Relaxed structures from a DFT study of S substituting for Rh at the Σ5 (310)[001] symmetric tilt grain boundary in CsCl-type RhAl

They can include metastable forms and reference structures, such as a clean host or a free molecule. Learned potentials proposed many of the starting structures, and made any amorphous part.

A periodic cell (Al78Rh77S), relaxed in r2SCAN with the first 24 atoms held:
156
Lattice="8.9356 0 0 0 9.419 0 0 0 25.4271" pbc="T T T"
Rh 0 4.357 0
Rh 2.979 4.357 0
Rh 5.957 4.357 0
Al 1.489 8.92 0
Al 4.468 8.92 0
Al 7.446 8.92 0
Rh 0 1.324 1.293
Rh 2.979 1.324 1.293
Rh 5.957 1.324 1.293
Al 1.489 6.071 1.302
Al 4.468 6.071 1.302
Al 7.446 6.071 1.302
Al 1.489 3.238 1.938
Al 4.468 3.238 1.938
Al 7.446 3.238 1.938
Al 1.489 3.238 23.49
Al 4.468 3.238 23.49
Al 7.446 3.238 23.49
Rh 0 1.324 24.134
Rh 2.979 1.324 24.134
Rh 5.957 1.324 24.134
Al 1.489 6.071 24.125
Al 4.468 6.071 24.125
Al 7.446 6.071 24.125
Rh 0.001 7.96 2.068
Rh 2.979 7.961 2.07
Rh 5.958 7.961 2.068
Al 1.489 0.445 3.046
Al 4.468 0.445 3.046
Al 7.448 0.446 3.045
Rh 2.978 5.104 3.05
Rh 5.957 5.104 3.049
Rh -0.001 5.107 3.053
Rh 0 2.35 4.002
Rh 2.979 2.351 4.007
Rh 5.956 2.353 4.009
Al 1.489 7.059 3.958
Al 4.468 7.059 3.955
Al 7.446 7.06 3.956
Al 1.488 4.201 4.931
Al 4.467 4.202 4.935
Al 7.447 4.201 4.932
Rh 0 8.934 4.94
Rh 2.978 8.937 4.937
Rh 5.958 8.937 4.935
Rh 2.978 6.113 5.841
Rh 5.959 6.111 5.84
Al 1.488 1.416 5.854
Al 4.469 1.419 5.855
Al 7.446 1.416 5.854
Rh 8.933 6.117 5.851
Rh 2.978 3.298 6.827
Rh 5.957 3.301 6.835
Rh 8.933 3.289 6.809
Al 1.488 8.005 6.814
Al 4.477 8.006 6.801
Al 7.441 8.005 6.815
Rh 2.982 0.482 7.735
Rh 5.96 0.482 7.736
Rh 8.934 0.484 7.743
Al 1.48 5.199 7.726
Al 4.47 5.207 7.735
Al 7.444 5.202 7.74
Rh 2.993 7.076 8.647
Al 1.479 2.356 8.722
Al 4.469 2.353 8.721
Al 7.446 2.356 8.732
Rh 5.954 7.068 8.661
Rh 8.93 7.081 8.68
Rh 2.979 4.304 9.611
Rh 5.938 4.308 9.633
Rh 8.922 4.286 9.598
Al 1.508 9.008 9.622
Al 4.482 8.965 9.637
Al 7.437 8.99 9.647
Al 1.541 6.191 10.529
Rh 5.941 1.439 10.616
Rh 2.988 1.451 10.613
Rh 8.924 1.478 10.667
Al 7.419 6.155 10.69
Al 4.458 6.173 10.756
Al 1.509 3.349 11.389
Al 4.435 3.357 11.41
Al 7.401 3.369 11.411
Rh 0.049 8.125 11.392
Rh 2.998 8.104 11.403
Rh 5.972 8.065 11.414
Al 1.512 0.543 12.715
Al 4.478 0.509 12.715
Al 7.449 0.489 12.714
Rh 5.832 5.029 12.718
Rh 2.731 5.217 12.718
S 0.373 6.177 12.715
Al 1.51 3.349 14.042
Al 4.438 3.357 14.022
Al 7.405 3.371 14.021
Rh 0.051 8.126 14.034
Rh 3.001 8.103 14.023
Rh 5.976 8.065 14.014
Al 4.461 6.175 14.675
Al 7.421 6.156 14.74
Rh 5.944 1.439 14.814
Rh 2.99 1.45 14.817
Rh 8.927 1.478 14.764
Al 1.543 6.193 14.902
Rh 2.98 4.304 15.817
Rh 5.94 4.308 15.796
Rh 8.923 4.286 15.832
Al 1.511 9.006 15.805
Al 4.484 8.964 15.79
Al 7.44 8.989 15.781
Al 1.481 2.356 16.707
Al 4.471 2.353 16.708
Al 7.447 2.356 16.699
Rh 8.932 7.082 16.749
Rh 2.996 7.076 16.781
Rh 5.957 7.069 16.768
Rh -0.001 0.483 17.684
Rh 2.984 0.482 17.694
Rh 5.961 0.482 17.692
Al 1.481 5.199 17.703
Al 4.471 5.207 17.693
Al 7.446 5.202 17.689
Rh 2.979 3.298 18.601
Rh 5.958 3.301 18.593
Rh 8.935 3.289 18.62
Al 1.49 8.005 18.614
Al 4.478 8.006 18.627
Al 7.443 8.004 18.614
Al 1.489 1.416 19.574
Al 4.47 1.419 19.573
Al 7.447 1.417 19.574
Rh 2.978 6.113 19.587
Rh 5.959 6.111 19.589
Rh 8.933 6.117 19.578
Al 1.488 4.201 20.497
Al 4.468 4.202 20.493
Al 7.448 4.201 20.497
Rh 0 8.934 20.487
Rh 2.979 8.936 20.491
Rh 5.959 8.936 20.493
Rh 0 2.349 21.426
Rh 2.979 2.351 21.42
Rh 5.956 2.352 21.418
Al 1.489 7.059 21.469
Al 4.468 7.058 21.472
Al 7.447 7.059 21.471
Al 1.489 0.446 22.381
Al 4.467 0.447 22.381
Al 7.447 0.447 22.382
Rh 0 5.107 22.375
Rh 2.978 5.104 22.378
Rh 5.957 5.103 22.379
Rh 2.977 7.961 23.358
Rh 5.956 7.961 23.358
Rh 8.934 7.961 23.358

A periodic cell (Al78Rh77S), relaxed in r2SCAN with the first 24 atoms held:
156
Lattice="8.9356 0 0 0 9.419 0 0 0 25.4271" pbc="T T T"
Rh 0 4.357 0
Rh 2.979 4.357 0
Rh 5.957 4.357 0
Al 1.489 8.92 0
Al 4.468 8.92 0
Al 7.446 8.92 0
Rh 0 1.324 1.293
Rh 2.979 1.324 1.293
Rh 5.957 1.324 1.293
Al 1.489 6.071 1.302
Al 4.468 6.071 1.302
Al 7.446 6.071 1.302
Al 1.489 3.238 1.938
Al 4.468 3.238 1.938
Al 7.446 3.238 1.938
Al 1.489 3.238 23.49
Al 4.468 3.238 23.49
Al 7.446 3.238 23.49
Rh 0 1.324 24.134
Rh 2.979 1.324 24.134
Rh 5.957 1.324 24.134
Al 1.489 6.071 24.125
Al 4.468 6.071 24.125
Al 7.446 6.071 24.125
Rh 0.002 7.969 2.062
Rh 2.982 7.97 2.071
Rh 5.959 7.97 2.071
Al 1.495 0.462 3.053
Al 4.471 0.463 3.056
Al 7.448 0.463 3.053
Rh 0.003 5.12 3.053
Rh 2.982 5.12 3.054
Rh 5.96 5.12 3.054
Rh 0.006 2.38 4.013
Rh 2.986 2.38 4.013
Rh 5.962 2.379 4.015
Al 1.497 7.083 3.959
Al 4.474 7.084 3.963
Al 7.45 7.083 3.958
Al 1.496 4.239 4.945
Al 4.478 4.238 4.947
Al 7.453 4.239 4.944
Rh 0.006 8.96 4.922
Rh 2.989 8.969 4.945
Rh 5.964 8.969 4.947
Rh 0.008 6.155 5.845
Rh 2.99 6.155 5.849
Rh 5.966 6.155 5.849
Al 1.499 1.458 5.858
Al 4.478 1.46 5.87
Al 7.454 1.459 5.859
Rh 0.006 3.358 6.84
Rh 2.991 3.356 6.837
Rh 5.975 3.352 6.85
Al 4.482 8.046 6.838
Al 1.499 8.052 6.818
Al 7.455 8.052 6.826
Rh 2.986 0.535 7.736
Rh 5.974 0.537 7.747
Rh 0.007 0.556 7.711
Al 1.494 5.282 7.75
Al 4.491 5.264 7.755
Al 7.457 5.279 7.753
Al 1.478 2.431 8.715
Al 4.497 2.419 8.723
Rh 2.997 7.116 8.679
Rh 5.975 7.119 8.693
Rh 0.009 7.172 8.662
Al 7.496 2.396 8.776
Rh 0.001 4.441 9.62
Rh 2.999 4.382 9.627
Al 1.502 9.018 9.586
Al 4.496 9.016 9.634
Al 7.465 9.084 9.642
Rh 5.98 4.369 9.656
Rh 3.073 1.499 10.557
Rh 5.96 1.514 10.644
Al 4.482 6.215 10.802
Al 7.483 6.23 10.829
Al 1.477 6.253 10.782
S 0.8 1.335 11.31
Al 7.504 3.325 11.354
Al 4.48 3.394 11.399
Al 1.512 3.538 11.357
Rh 2.999 8.133 11.399
Rh 0 8.164 11.374
Rh 5.981 8.153 11.416
Al 4.449 0.483 12.73
Rh 5.945 5.059 12.737
Al 7.335 0.442 12.813
Rh 8.915 4.948 12.762
Rh 2.975 5.042 12.759
Al 1.541 0.238 13.095
Al 1.475 3.247 14.004
Al 7.412 3.238 13.973
Al 4.445 3.263 14.001
Rh 3.002 7.956 14.04
Rh 5.925 8.002 14.024
Rh 8.886 7.975 14.03
Al 1.461 6.088 14.684
Al 4.476 6.071 14.705
Al 7.419 6.079 14.685
Rh 2.971 1.376 14.848
Rh 5.917 1.375 14.845
Rh 8.886 1.376 14.841
Rh 2.96 4.23 15.783
Rh 5.945 4.222 15.778
Rh 8.913 4.226 15.778
Al 1.468 8.871 15.8
Al 4.455 8.888 15.804
Al 7.419 8.888 15.791
Al 1.468 2.292 16.705
Al 4.455 2.299 16.721
Al 7.428 2.293 16.709
Rh 2.966 6.989 16.761
Rh 5.944 6.99 16.758
Rh 8.917 6.99 16.758
Rh 2.964 0.42 17.688
Rh 5.945 0.417 17.695
Rh 8.922 0.417 17.689
Al 1.472 5.146 17.67
Al 4.456 5.146 17.674
Al 7.434 5.145 17.673
Rh 2.965 3.254 18.588
Rh 5.947 3.252 18.589
Rh 8.923 3.252 18.588
Al 1.477 7.944 18.607
Al 4.456 7.944 18.608
Al 7.436 7.944 18.609
Al 1.478 1.373 19.565
Al 4.456 1.373 19.567
Al 7.438 1.372 19.567
Rh 2.968 6.066 19.582
Rh 5.947 6.066 19.581
Rh 8.925 6.066 19.581
Al 1.481 4.168 20.491
Al 4.459 4.169 20.49
Al 7.439 4.169 20.491
Rh 2.97 8.899 20.484
Rh 5.949 8.898 20.487
Rh 8.928 8.898 20.486
Rh 2.971 2.325 21.412
Rh 5.95 2.325 21.412
Rh 8.928 2.324 21.412
Al 1.483 7.032 21.465
Al 4.462 7.032 21.464
Al 7.44 7.032 21.465
Al 1.486 0.429 22.38
Al 4.464 0.429 22.38
Al 7.442 0.429 22.38
Rh 2.975 5.086 22.378
Rh 5.953 5.086 22.377
Rh 8.932 5.087 22.377
Rh 2.976 7.952 23.352
Rh 5.954 7.952 23.354
Rh 8.933 7.952 23.355

A periodic cell (Al78Rh77S), relaxed in r2SCAN with the first 24 atoms held:
156
Lattice="8.9356 0 0 0 9.419 0 0 0 25.4271" pbc="T T T"
Rh 0 4.357 0
Rh 2.979 4.357 0
Rh 5.957 4.357 0
Al 1.489 8.92 0
Al 4.468 8.92 0
Al 7.446 8.92 0
Rh 0 1.324 1.293
Rh 2.979 1.324 1.293
Rh 5.957 1.324 1.293
Al 1.489 6.071 1.302
Al 4.468 6.071 1.302
Al 7.446 6.071 1.302
Al 1.489 3.238 1.938
Al 4.468 3.238 1.938
Al 7.446 3.238 1.938
Al 1.489 3.238 23.49
Al 4.468 3.238 23.49
Al 7.446 3.238 23.49
Rh 0 1.324 24.134
Rh 2.979 1.324 24.134
Rh 5.957 1.324 24.134
Al 1.489 6.071 24.125
Al 4.468 6.071 24.125
Al 7.446 6.071 24.125
Rh 0.001 7.974 2.069
Rh 2.979 7.974 2.069
Rh 5.958 7.974 2.07
Rh 5.955 5.129 3.049
Al 1.489 0.468 3.055
Al 4.468 0.47 3.057
Al 7.446 0.468 3.057
Rh 0.001 5.134 3.053
Rh 2.978 5.13 3.054
Rh 0.001 2.388 3.987
Rh 2.979 2.396 4.01
Rh 5.953 2.394 4.007
Al 1.491 7.097 3.967
Al 4.461 7.098 3.965
Al 7.45 7.096 3.966
Al 1.488 4.257 4.944
Al 7.449 4.251 4.93
Rh 0.001 8.983 4.944
Rh 2.979 8.988 4.945
Rh 5.954 8.986 4.943
Al 4.464 4.259 4.951
Rh 5.953 6.176 5.836
Al 1.484 1.489 5.853
Al 4.47 1.491 5.86
Al 7.451 1.486 5.853
Rh 0.006 6.171 5.857
Rh 2.974 6.174 5.859
Rh 0.002 3.376 6.813
Rh 5.959 3.383 6.834
Al 1.5 8.069 6.835
Al 4.463 8.073 6.841
Al 7.436 8.083 6.825
Rh 2.973 3.388 6.851
Rh 0.012 0.586 7.726
Rh 2.979 0.596 7.72
Rh 5.96 0.59 7.726
Al 7.445 5.269 7.686
Al 1.459 5.262 7.832
Al 4.459 5.302 7.764
Al 4.474 2.49 8.747
Al 7.486 2.479 8.729
Rh 2.969 7.152 8.699
Rh 5.921 7.197 8.665
Rh 8.914 7.228 8.667
Al 1.446 2.524 8.761
Rh 5.939 4.452 9.634
Al 1.54 9.118 9.582
Al 4.432 9.134 9.576
Al 7.438 9.113 9.62
Rh 2.999 4.433 9.688
S 8.061 5.533 10.07
Rh 2.969 1.595 10.637
Rh 5.979 1.625 10.599
Rh 8.935 1.556 10.628
Al 1.605 6.256 10.917
Al 4.536 6.276 10.894
Al 1.373 3.511 11.319
Rh 0.087 8.27 11.347
Al 4.485 3.439 11.413
Al 7.54 3.478 11.376
Rh 3.004 8.24 11.389
Rh 5.89 8.36 11.358
Al 7.395 6.655 12.071
Al 1.489 0.476 12.728
Al 4.457 0.521 12.736
Al 7.461 0.475 12.725
Rh 2.986 5.005 12.823
Rh 5.921 4.909 12.926
Rh 0.068 4.989 13
Al 1.513 3.208 14.008
Al 4.436 3.199 14.042
Al 7.467 3.214 14.03
Rh 5.962 7.917 13.993
Rh 8.926 7.918 13.98
Rh 2.985 7.978 14
Al 4.45 6.069 14.738
Rh 0.005 1.322 14.8
Rh 2.976 1.333 14.82
Rh 5.961 1.322 14.803
Al 7.442 6.048 14.826
Al 1.526 6.084 14.764
Rh 2.977 4.192 15.814
Rh 5.953 4.176 15.823
Al 1.488 8.853 15.765
Al 4.47 8.856 15.769
Al 7.448 8.853 15.754
Rh 0.009 4.171 15.851
Al 1.487 2.252 16.712
Al 4.47 2.251 16.711
Al 7.451 2.253 16.707
Rh 0.004 6.977 16.765
Rh 2.981 6.975 16.77
Rh 5.955 6.974 16.766
Rh -0.001 0.391 17.678
Rh 2.979 0.392 17.682
Rh 5.96 0.392 17.679
Al 1.49 5.122 17.694
Al 4.469 5.121 17.687
Al 7.448 5.116 17.693
Rh 0.002 3.222 18.609
Rh 2.98 3.226 18.594
Rh 5.957 3.225 18.597
Al 1.491 7.931 18.615
Al 4.469 7.932 18.616
Al 7.447 7.929 18.611
Al 1.489 1.354 19.566
Al 4.469 1.355 19.565
Al 7.447 1.355 19.566
Rh 0 6.053 19.585
Rh 2.979 6.051 19.588
Rh 5.957 6.052 19.585
Al 1.489 4.151 20.495
Al 4.469 4.151 20.492
Al 7.447 4.151 20.495
Rh 0 8.887 20.485
Rh 2.979 8.887 20.487
Rh 5.958 8.887 20.485
Rh 0 2.312 21.418
Rh 2.979 2.312 21.414
Rh 5.956 2.312 21.414
Al 1.489 7.023 21.468
Al 4.468 7.023 21.468
Al 7.447 7.023 21.467
Al 1.489 0.424 22.383
Al 4.468 0.424 22.383
Al 7.447 0.424 22.383
Rh 0 5.081 22.378
Rh 2.979 5.079 22.379
Rh 5.957 5.08 22.378
Rh -0.001 7.949 23.353
Rh 2.978 7.949 23.354
Rh 5.957 7.949 23.353

A periodic cell (Al78Rh77S), relaxed in r2SCAN with the first 24 atoms held:
156
Lattice="8.9356 0 0 0 9.419 0 0 0 25.4271" pbc="T T T"
Rh 0 4.357 0
Rh 2.979 4.357 0
Rh 5.957 4.357 0
Al 1.489 8.92 0
Al 4.468 8.92 0
Al 7.446 8.92 0
Rh 0 1.324 1.293
Rh 2.979 1.324 1.293
Rh 5.957 1.324 1.293
Al 1.489 6.071 1.302
Al 4.468 6.071 1.302
Al 7.446 6.071 1.302
Al 1.489 3.238 1.938
Al 4.468 3.238 1.938
Al 7.446 3.238 1.938
Al 1.489 3.238 23.49
Al 4.468 3.238 23.49
Al 7.446 3.238 23.49
Rh 0 1.324 24.134
Rh 2.979 1.324 24.134
Rh 5.957 1.324 24.134
Al 1.489 6.071 24.125
Al 4.468 6.071 24.125
Al 7.446 6.071 24.125
Rh 2.976 7.957 2.071
Rh 5.955 7.957 2.073
Rh 8.934 7.958 2.074
Al 1.485 0.438 3.049
Al 4.465 0.438 3.049
Al 7.442 0.438 3.05
Rh 8.932 5.091 3.045
Rh 2.976 5.095 3.052
Rh 5.954 5.096 3.055
Rh 2.973 2.336 4.016
Rh 5.951 2.337 4.019
Rh 8.929 2.336 4.019
Al 1.484 7.046 3.957
Al 4.462 7.047 3.96
Al 7.44 7.046 3.96
Al 1.482 4.182 4.935
Al 4.461 4.184 4.939
Al 7.439 4.183 4.937
Rh 2.97 8.919 4.942
Rh 5.949 8.918 4.946
Rh 8.928 8.918 4.948
Rh 2.967 6.09 5.846
Rh 8.929 6.086 5.835
Al 1.478 1.392 5.867
Al 4.456 1.391 5.87
Al 7.439 1.392 5.87
Rh 5.947 6.094 5.852
Rh 2.967 3.272 6.838
Rh 5.944 3.274 6.842
Rh 8.927 3.272 6.846
Al 1.481 7.978 6.815
Al 4.446 7.98 6.813
Al 7.441 7.978 6.818
Rh 5.945 0.446 7.749
Al 1.478 5.178 7.743
Al 4.449 5.181 7.744
Al 7.441 5.173 7.722
Rh 2.955 0.445 7.755
Rh 8.926 0.443 7.76
Al 1.478 2.31 8.73
Al 4.447 2.303 8.728
Al 7.435 2.316 8.723
Rh 2.955 7.034 8.674
Rh 5.935 7.044 8.666
Rh -0.001 7.054 8.688
Rh 2.969 4.253 9.627
Rh 5.933 4.254 9.627
Rh 8.935 4.285 9.639
Al 4.427 8.936 9.626
Al 1.413 8.9 9.741
Al 7.467 8.936 9.685
Al 7.424 6.095 10.458
Rh 2.953 1.4 10.642
Rh 5.935 1.392 10.63
Rh 8.912 1.398 10.609
Al 4.428 6.125 10.716
Al 1.494 6.15 10.724
Al 1.502 3.29 11.401
Al 4.444 3.311 11.411
Al 7.413 3.275 11.384
Rh 2.963 8.037 11.407
Rh 5.931 8.032 11.391
S 7.759 6.999 12.53
Al 1.47 0.504 12.687
Al 4.484 0.49 12.72
Al 7.47 0.643 12.719
Rh 8.929 4.838 12.671
Rh 5.944 4.997 12.693
Rh 2.965 5.124 12.686
Al 7.436 3.33 14.037
Al 1.529 3.361 14.018
Al 4.471 3.381 14.02
Rh 2.99 8.123 13.993
Rh 6.03 8.14 14.03
Rh 8.926 8.284 14.002
Al 1.504 6.218 14.646
Al 4.461 6.206 14.652
Rh 3.003 1.488 14.795
Rh 5.967 1.481 14.818
Al 7.466 6.177 14.847
Rh 0.031 1.512 14.855
Rh 0.017 4.348 15.765
Rh 2.991 4.341 15.784
Rh 5.963 4.343 15.782
Al 1.537 9.017 15.802
Al 4.476 8.997 15.78
Al 7.469 9.045 15.837
Al 1.514 2.391 16.705
Al 4.473 2.385 16.698
Al 7.459 2.392 16.71
Rh 0.025 7.1 16.734
Rh 2.994 7.094 16.742
Rh 5.97 7.102 16.744
Rh 0.02 0.507 17.701
Rh 2.996 0.507 17.687
Rh 5.963 0.508 17.692
Al 1.5 5.236 17.67
Al 4.477 5.235 17.674
Al 7.464 5.231 17.683
Rh 0.013 3.329 18.583
Rh 2.99 3.326 18.588
Rh 5.967 3.327 18.583
Al 1.507 8.022 18.607
Al 4.474 8.021 18.607
Al 7.461 8.023 18.605
Al 1.502 1.437 19.571
Al 4.476 1.439 19.571
Al 7.455 1.437 19.568
Rh 0.01 6.134 19.575
Rh 2.987 6.131 19.576
Rh 5.966 6.135 19.568
Al 1.496 4.221 20.488
Al 4.476 4.221 20.488
Al 7.454 4.221 20.486
Rh 0.008 8.949 20.486
Rh 5.965 8.95 20.483
Rh 2.987 8.951 20.485
Rh 0.006 2.365 21.412
Rh 2.985 2.366 21.415
Rh 5.963 2.365 21.412
Al 1.495 7.07 21.468
Al 4.473 7.07 21.465
Al 7.452 7.07 21.465
Al 1.493 0.453 22.377
Al 4.472 0.454 22.376
Al 7.449 0.453 22.376
Rh 0.003 5.111 22.374
Rh 2.982 5.112 22.374
Rh 5.96 5.113 22.37
Rh 0.001 7.965 23.357
Rh 2.981 7.965 23.356
Rh 5.958 7.965 23.355

A periodic cell (Al78Rh77S), relaxed in r2SCAN with the first 24 atoms held:
156
Lattice="8.9356 0 0 0 9.419 0 0 0 25.4271" pbc="T T T"
Rh 0 4.357 0
Rh 2.979 4.357 0
Rh 5.957 4.357 0
Al 1.489 8.92 0
Al 4.468 8.92 0
Al 7.446 8.92 0
Rh 0 1.324 1.293
Rh 2.979 1.324 1.293
Rh 5.957 1.324 1.293
Al 1.489 6.071 1.302
Al 4.468 6.071 1.302
Al 7.446 6.071 1.302
Al 1.489 3.238 1.938
Al 4.468 3.238 1.938
Al 7.446 3.238 1.938
Al 1.489 3.238 23.49
Al 4.468 3.238 23.49
Al 7.446 3.238 23.49
Rh 0 1.324 24.134
Rh 2.979 1.324 24.134
Rh 5.957 1.324 24.134
Al 1.489 6.071 24.125
Al 4.468 6.071 24.125
Al 7.446 6.071 24.125
Rh -0.001 7.963 2.077
Rh 2.977 7.962 2.076
Rh 5.956 7.962 2.075
Rh 8.934 5.093 3.038
Al 1.488 0.446 3.057
Al 4.466 0.446 3.056
Al 7.444 0.445 3.057
Rh 2.978 5.103 3.057
Rh 5.955 5.103 3.056
Rh 2.975 2.348 4.022
Rh 5.954 2.349 4.021
Rh 8.932 2.347 4.021
Al 1.488 7.057 3.963
Al 4.465 7.058 3.968
Al 7.443 7.057 3.963
Al 1.487 4.197 4.942
Al 4.463 4.2 4.948
Al 7.443 4.198 4.941
Rh 2.975 8.932 4.955
Rh 5.953 8.933 4.953
Rh 8.931 8.934 4.957
Rh 8.932 6.094 5.82
Al 1.482 1.411 5.878
Al 4.465 1.41 5.878
Al 7.441 1.411 5.877
Rh 2.973 6.11 5.859
Rh 5.954 6.11 5.856
Rh 2.974 3.296 6.85
Rh 5.953 3.297 6.849
Al 1.479 7.994 6.83
Al 4.464 7.995 6.837
Al 7.441 7.994 6.829
Rh 8.93 3.295 6.854
Al 1.478 5.209 7.747
Al 7.442 5.21 7.749
Rh 2.969 0.473 7.758
Rh 5.955 0.47 7.763
Rh 8.924 0.474 7.772
Al 4.466 5.211 7.757
Al 4.473 2.329 8.738
Al 1.475 2.354 8.742
Al 7.439 2.354 8.742
Rh 2.962 7.06 8.7
Rh 5.954 7.062 8.695
Rh 8.914 7.082 8.659
Rh 2.993 4.268 9.632
Rh 5.949 4.29 9.642
Al 4.452 8.965 9.647
Rh 8.926 4.364 9.651
Al 7.474 8.948 9.723
Al 1.445 8.985 9.668
Rh 2.965 1.435 10.647
Rh 5.957 1.432 10.65
Rh 8.911 1.481 10.626
Al 1.568 6.045 10.675
Al 7.431 6.191 10.744
Al 4.469 6.151 10.767
Al 1.478 3.338 11.408
Al 4.477 3.328 11.415
Al 7.442 3.36 11.407
Rh 2.94 8.063 11.426
Rh 5.909 8.075 11.413
S 0.519 7.757 11.79
Al 4.457 0.502 12.724
Al 1.51 0.64 12.746
Al 7.437 0.562 12.734
Rh 3.004 5.019 12.73
Rh 5.973 5.083 12.71
Rh 0.005 4.978 12.771
Al 1.511 3.346 14.037
Al 4.488 3.347 14.026
Al 7.444 3.348 14.025
Rh 0.063 8.052 13.992
Rh 2.979 8.102 14.025
Rh 5.977 8.105 13.984
Al 4.479 6.185 14.645
Al 1.529 6.14 14.694
Al 7.438 6.171 14.666
Rh 0.008 1.457 14.793
Rh 2.99 1.462 14.814
Rh 5.961 1.457 14.807
Rh 0.007 4.311 15.786
Rh 2.997 4.305 15.793
Rh 5.964 4.312 15.786
Al 1.5 8.988 15.793
Al 4.481 8.966 15.777
Al 7.45 8.978 15.77
Al 1.494 2.361 16.699
Al 4.479 2.357 16.703
Al 7.452 2.359 16.694
Rh 0.002 7.077 16.719
Rh 2.986 7.067 16.741
Rh 5.964 7.068 16.733
Rh 0.004 0.485 17.675
Rh 2.987 0.482 17.68
Rh 5.965 0.481 17.676
Al 1.495 5.215 17.67
Al 4.476 5.216 17.673
Al 7.453 5.216 17.669
Rh 0.005 3.307 18.58
Rh 2.984 3.305 18.583
Rh 5.964 3.306 18.581
Al 1.494 8.001 18.592
Al 4.474 8 18.596
Al 7.451 8 18.591
Al 1.494 1.419 19.56
Al 4.473 1.419 19.561
Al 7.45 1.42 19.56
Rh 0.004 6.118 19.564
Rh 2.982 6.116 19.571
Rh 5.962 6.115 19.571
Al 1.493 4.207 20.483
Al 4.471 4.207 20.483
Al 7.45 4.207 20.483
Rh 0.003 8.937 20.475
Rh 2.982 8.936 20.476
Rh 5.961 8.935 20.477
Rh 0.002 2.354 21.408
Rh 2.981 2.354 21.409
Rh 5.96 2.354 21.409
Al 1.491 7.06 21.461
Al 4.47 7.06 21.462
Al 7.45 7.06 21.461
Al 1.491 0.448 22.373
Al 4.469 0.448 22.373
Al 7.448 0.448 22.373
Rh 0.001 5.106 22.369
Rh 2.98 5.106 22.371
Rh 5.958 5.106 22.371
Rh 0 7.962 23.352
Rh 2.979 7.962 23.351
Rh 5.957 7.962 23.351
